Ag2SiTe3 (Imm2)

Ag2SiTe3 was derived from Ag2GeTe3 (Imm2; itself a constructed crystal) by replacing Ge by Si.

r2SCAN: meta-GGA DFT (VASP), gave the structure
PBEsol: plane-wave DFT (VASP), relaxed for itself
PET-MAD-S 1.6: machine-learned potential, relaxed for itself
SCAN+rVV10: meta-GGA DFT (VASP), relaxed for itself

Computing times, on virtual CPUs of a shared AMD EPYC server
Method | k-points | One run
r2SCAN (VASP) | 6×6×6 | not given
r2SCAN (GPAW) | 6×6×6 | 3.7 min on 8 CPUs
PBEsol (VASP) | 6×6×6 | not given
revTPSS (VASP) | 6×6×6 | not given
SCAN+rVV10 (VASP) | 6×6×6 | not given
HSEsol (VASP) | 3×3×3 | not given
HSE06 (VASP) | 3×3×3 | not given
PET-MAD-S 1.6 | n/a | under 1 s on 1 CPU
One run is the wall time to compute the 6-atom cell from scratch, at fixed geometry with those k-points, plus any analysis of its bands, orbitals and charges, which differs between methods.

SCAN+rVV10 is the meta-GGA SCAN with nonlocal correlation for dispersion forces.

The crystal is orthorhombic (Imm2). Its primitive cell in extended XYZ format, in Å:
6
Lattice="4.3646 0 -0.0012 0.0017 0 6.4033 2.1814 -6.5391 -3.2022" pbc="T T T"
Si 0 0 0.189
Ag 4.365 -4.422 0.017
Ag 2.183 -2.117 3.219
Te 2.184 0 5.049
Te 4.365 -2.098 1.541
Te 2.182 -4.441 -1.66

Si has 4 Te at 2.50 to 2.67 Å; Ag has 4 Te at 2.75 to 2.80 Å.

Property | r2SCAN | PBEsol | PET-MAD-S 1.6 | SCAN+rVV10
Formation energy (eV/atom) | −0.085 | −0.015 | −0.094 | −0.018
Volume per atom (Å³) | 30.46 | 29.48 | 30.58 | 29.46
Bulk modulus (GPa) | n/a | n/a | 45 | n/a

It has no band gap in r2SCAN.

At 0 K, PET-MAD-S 1.6 finds no imaginary vibration in a supercell of 24 atoms.